Relaxed structures: P63/mmc Ti3Al(10-10) on P6/mmm TaB2(10-11)

2 cells of Ti3Al(10-10) on 4 of TaB2(10-11), with [0001] along [2-1-1-3]; the film is strained by +1.5% and −2.7% in the plane and +0.3% along its normal. The learned potential PET-MAD placed the film on the substrate, for up to three pairs of terminations. DFT then relaxed up to 6 Å on each side of the interface, with the rest of the substrate held and the rest of the film rigid, and the same atoms of each slab alone.

The interface (12 Al, 48 B, 24 Ta and 36 Ti atoms), relaxed in r2SCAN+rVV10:
120
Lattice="1.541 4.2523 0 -10.7869 4.2523 0 0 0 40.32" pbc="T T F"
B -3.08 1.838 7.319
B 0.002 1.838 7.319
B -7.703 6.091 7.319
B -4.621 6.091 7.319
B -4.622 2.491 7.594
B -1.54 2.491 7.594
B -9.245 6.744 7.594
B -6.163 6.744 7.594
Ta -9.245 4.311 7.725
Ta -6.163 4.311 7.725
Ta -3.081 4.311 7.725
Ta 0.001 4.311 7.725
B -7.704 3.587 9.36
B -4.622 3.587 9.36
B -1.54 3.587 9.36
B -9.245 7.839 9.36
Ta -3.08 1.771 9.716
Ta 0.001 1.771 9.716
Ta -7.703 6.023 9.716
Ta -4.621 6.023 9.716
B -9.246 4.177 10.039
B -6.164 4.177 10.039
B -3.082 4.177 10.039
B 0 4.177 10.039
B -1.541 1.073 11.43
B -9.246 5.325 11.43
B -6.164 5.325 11.43
B -3.082 5.325 11.43
Ta -7.705 3.482 11.773
Ta -4.623 3.481 11.773
Ta -1.541 3.481 11.773
Ta -9.245 7.734 11.773
B -3.082 1.632 12.121
B 0 1.632 12.121
B -7.705 5.884 12.121
B -4.623 5.884 12.121
B -6.164 2.749 13.507
B -3.082 2.749 13.507
B 0 2.749 13.507
B -7.705 7.001 13.507
Ta -1.54 0.913 13.84
Ta -9.247 5.167 13.848
Ta -3.094 5.162 13.845
Ta -6.169 5.171 13.852
B -7.702 3.318 14.21
B -4.624 3.308 14.202
B -1.542 3.303 14.198
B -9.251 7.566 14.207
B -1.555 4.432 15.541
B 0.006 0.213 15.571
B -4.641 4.439 15.578
B -7.701 4.468 15.612
Ta -3.102 2.548 15.904
Ta -6.171 2.604 15.941
Ta -7.693 6.879 15.927
Ta 0.001 2.603 15.96
B -1.546 0.757 16.281
B -6.164 5.014 16.299
B -3.117 4.985 16.26
B -9.231 5.05 16.293
B -4.632 1.841 17.702
B -6.127 6.18 17.695
B -1.558 1.835 17.834
Ta -1.613 4.217 17.837
B -9.23 6.224 17.758
Ta 0.019 0.143 17.896
Ta -4.63 4.259 17.959
Ta -7.683 4.368 18.064
B -7.655 6.775 18.272
B -3.109 2.308 18.446
B -6.129 2.463 18.435
B 0.002 2.537 18.529
Ti -3.212 5.626 19.992
Ti -6.141 6.212 19.999
Ti -0.393 4.555 20.083
Ti -8.806 7.13 20.129
Al -2.702 2.965 20.682
Ti -5.637 3.735 20.697
Ti -0.088 1.543 20.846
Al -8.228 4.583 20.903
Ti -1.912 4.898 22.436
Al -4.665 5.833 22.416
Al 0.724 3.693 22.496
Ti -7.356 6.778 22.503
Ti -4.107 3.247 23.185
Ti -1.394 2.116 23.254
Ti -6.757 4.181 23.274
Ti -9.532 5.316 23.276
Ti -0.59 4.213 24.963
Ti -3.332 5.318 24.962
Ti -5.983 6.339 24.963
Ti -8.726 7.444 24.962
Al -0.035 1.574 25.771
Ti -2.731 2.639 25.802
Al -5.428 3.7 25.771
Ti -8.125 4.765 25.802
Ti 0.736 3.701 27.407
Al -1.959 4.766 27.437
Ti -4.657 5.828 27.407
Al -7.352 6.892 27.437
Ti -1.406 2.126 28.246
Ti -4.059 3.151 28.247
Ti -6.799 4.252 28.246
Ti -9.452 5.278 28.247
Ti -0.625 4.257 29.956
Ti -3.288 5.277 29.957
Ti -6.019 6.383 29.956
Ti -8.682 7.403 29.957
Al -2.73 2.639 30.716
Al -8.123 4.766 30.716
Ti -0.031 1.58 30.794
Ti -5.424 3.706 30.794
Ti -1.959 4.765 32.338
Ti -7.352 6.891 32.338
Al 0.738 3.706 32.441
Al -4.655 5.832 32.441
Ti -1.435 2.12 33.111
Ti -4.022 3.164 33.111
Ti -6.828 4.246 33.111
Ti -9.416 5.29 33.111

The strained slab of P63/mmc Ti3Al(10-10) alone (12 Al and 36 Ti atoms), relaxed in r2SCAN+rVV10:
48
Lattice="1.541 4.2523 0 -10.7869 4.2523 0 0 0 26.88" pbc="T T F"
Ti -0.528 4.194 6.898
Ti -3.369 5.312 6.898
Ti -5.921 6.32 6.898
Ti -8.762 7.438 6.898
Al -2.719 2.627 7.536
Al -8.112 4.753 7.536
Ti -0.022 1.563 7.722
Ti -5.416 3.69 7.722
Ti -1.948 4.753 9.199
Ti -7.342 6.879 9.199
Al 0.748 3.689 9.303
Al -4.645 5.816 9.303
Ti -1.344 2.068 10.091
Ti -4.094 3.185 10.09
Ti -6.737 4.194 10.091
Ti -9.487 5.311 10.09
Ti -0.577 4.199 11.8
Ti -3.319 5.305 11.799
Ti -5.97 6.325 11.8
Ti -8.713 7.431 11.799
Al -0.022 1.561 12.608
Ti -2.718 2.626 12.639
Al -5.415 3.687 12.608
Ti -8.112 4.752 12.639
Ti 0.749 3.688 14.244
Ti -4.644 5.814 14.244
Al -1.946 4.753 14.274
Al -7.339 6.879 14.274
Ti -1.393 2.113 15.083
Ti -4.046 3.138 15.084
Ti -6.786 4.239 15.083
Ti -9.439 5.264 15.084
Ti -0.612 4.244 16.792
Ti -3.275 5.263 16.793
Ti -6.006 6.37 16.792
Ti -8.669 7.389 16.793
Ti -0.018 1.566 17.63
Al -2.717 2.626 17.553
Ti -5.411 3.693 17.63
Al -8.11 4.753 17.553
Ti -1.946 4.752 19.175
Ti -7.339 6.878 19.175
Al 0.751 3.692 19.278
Al -4.642 5.819 19.278
Ti -1.421 2.107 19.948
Ti -4.009 3.151 19.947
Ti -6.815 4.233 19.948
Ti -9.403 5.277 19.947

The interface (12 Al, 48 B, 24 Ta and 36 Ti atoms), relaxed in r2SCAN+rVV10:
120
Lattice="1.541 4.2523 0 -10.7869 4.2523 0 0 0 40.32" pbc="T T F"
B -3.08 1.838 7.226
B 0.002 1.838 7.226
B -7.703 6.091 7.226
B -4.621 6.091 7.226
B -4.622 2.491 7.502
B -1.54 2.491 7.502
B -9.245 6.744 7.502
B -6.163 6.744 7.502
Ta -9.245 4.311 7.632
Ta -6.163 4.311 7.632
Ta -3.081 4.311 7.632
Ta 0.001 4.311 7.632
B -7.704 3.587 9.268
B -4.622 3.587 9.268
B -1.54 3.587 9.268
B -9.245 7.839 9.268
Ta -3.08 1.771 9.623
Ta 0.001 1.771 9.623
Ta -7.703 6.023 9.623
Ta -4.621 6.023 9.623
B -9.246 4.177 9.947
B -6.164 4.177 9.947
B -3.082 4.177 9.947
B 0 4.177 9.947
B -1.541 1.073 11.338
B -9.246 5.325 11.338
B -6.164 5.325 11.338
B -3.082 5.325 11.338
Ta -7.705 3.482 11.68
Ta -4.623 3.481 11.68
Ta -1.541 3.481 11.68
Ta -9.245 7.734 11.68
B -3.082 1.632 12.029
B 0 1.632 12.029
B -7.705 5.884 12.029
B -4.623 5.884 12.029
B -6.164 2.749 13.414
B -3.082 2.749 13.414
B 0 2.749 13.414
B -7.705 7.001 13.414
Ta -1.541 0.907 13.742
Ta -9.245 5.164 13.758
Ta -6.169 5.163 13.763
Ta -3.089 5.168 13.75
B -7.707 3.317 14.126
B -4.621 3.314 14.113
B -1.541 3.305 14.103
B -9.246 7.56 14.112
B 0.004 0.196 15.483
B -1.547 4.433 15.458
B -7.697 4.466 15.523
B -4.627 4.455 15.495
Ta -6.163 2.622 15.843
Ta -3.083 2.559 15.833
Ta -0.008 2.585 15.838
Ta -7.698 6.856 15.857
B -1.553 0.75 16.166
B -9.234 5.026 16.216
B -6.157 5.038 16.217
B -3.096 5.012 16.165
B -4.606 1.899 17.58
B -6.134 6.203 17.643
B -1.568 1.836 17.697
B -9.253 6.144 17.705
Ta -0.015 0.083 17.803
Ta -1.598 4.253 17.784
Ta -7.66 4.345 17.912
Ta -4.577 4.331 17.87
B -0.031 2.498 18.227
B -3.085 2.389 18.335
B -6.091 2.535 18.294
B -7.707 6.68 18.386
Al -3.15 5.689 19.89
Ti -0.252 4.794 20.047
Ti -5.941 6.37 19.964
Al -8.343 7.851 20.189
Ti 0.081 2.108 20.523
Ti -2.65 3.175 20.575
Ti -5.584 3.922 20.578
Ti -8.017 5.266 20.817
Ti 1.111 4.026 22.448
Ti -1.665 5.19 22.41
Ti -4.324 6.121 22.396
Ti -7.005 7.28 22.527
Ti -1.135 2.498 23.175
Al -3.801 3.541 23.158
Ti -6.495 4.616 23.23
Al -9.185 5.68 23.23
Ti -2.988 5.66 24.844
Ti -8.381 7.787 24.844
Al -0.289 4.599 24.875
Al -5.683 6.725 24.875
Ti 0.264 1.959 25.683
Ti -2.389 2.984 25.685
Ti -5.13 4.085 25.683
Ti -7.783 5.111 25.685
Ti 1.034 4.088 27.386
Ti -1.617 5.108 27.388
Ti -4.359 6.214 27.386
Ti -7.01 7.235 27.388
Al -1.062 2.47 28.195
Ti -3.758 3.535 28.227
Al -6.455 4.596 28.195
Ti -9.152 5.661 28.227
Ti -0.289 4.598 29.823
Al -2.988 5.662 29.847
Ti -5.682 6.724 29.823
Al -8.381 7.788 29.847
Ti 0.282 1.921 30.677
Ti -2.408 3.026 30.674
Ti -5.112 4.047 30.677
Ti -7.801 5.153 30.674
Ti 1.082 4.031 32.322
Ti -1.637 5.169 32.318
Ti -4.311 6.158 32.322
Ti -7.03 7.295 32.318
Al -3.753 3.54 33.144
Al -9.146 5.666 33.144
Ti -1.059 2.477 33.182
Ti -6.452 4.603 33.182

The strained slab of P63/mmc Ti3Al(10-10) alone (12 Al and 36 Ti atoms), relaxed in r2SCAN+rVV10:
48
Lattice="1.541 4.2523 0 -10.7869 4.2523 0 0 0 26.88" pbc="T T F"
Ti -0.277 4.608 6.758
Al -2.978 5.674 6.811
Ti -5.671 6.735 6.76
Al -8.371 7.801 6.811
Ti 0.279 1.926 7.63
Ti -2.382 3.046 7.632
Ti -5.113 4.051 7.63
Ti -7.776 5.173 7.631
Ti 1.072 4.052 9.323
Ti -1.637 5.174 9.323
Ti -4.321 6.177 9.324
Ti -7.03 7.3 9.324
Al -3.75 3.549 10.092
Al -9.144 5.676 10.092
Ti -1.055 2.488 10.165
Ti -6.448 4.614 10.164
Al -0.281 4.614 11.783
Ti -2.98 5.676 11.753
Al -5.675 6.74 11.783
Ti -8.373 7.802 11.753
Ti 0.272 1.974 12.592
Ti -2.381 2.999 12.593
Ti -5.122 4.1 12.592
Ti -7.774 5.125 12.593
Ti 1.042 4.103 14.295
Ti -1.609 5.123 14.296
Ti -4.351 6.229 14.295
Ti -7.002 7.25 14.296
Al -1.054 2.485 15.104
Ti -3.75 3.55 15.135
Al -6.447 4.611 15.104
Ti -9.144 5.676 15.135
Ti -0.281 4.613 16.731
Ti -5.674 6.739 16.731
Al -2.979 5.677 16.756
Al -8.373 7.803 16.756
Ti 0.29 1.936 17.585
Ti -2.4 3.041 17.582
Ti -5.104 4.062 17.585
Ti -7.793 5.168 17.582
Ti 1.09 4.046 19.23
Ti -1.629 5.184 19.226
Ti -4.303 6.173 19.23
Ti -7.022 7.31 19.226
Ti -1.05 2.492 20.09
Al -3.745 3.555 20.053
Ti -6.444 4.618 20.09
Al -9.138 5.681 20.053
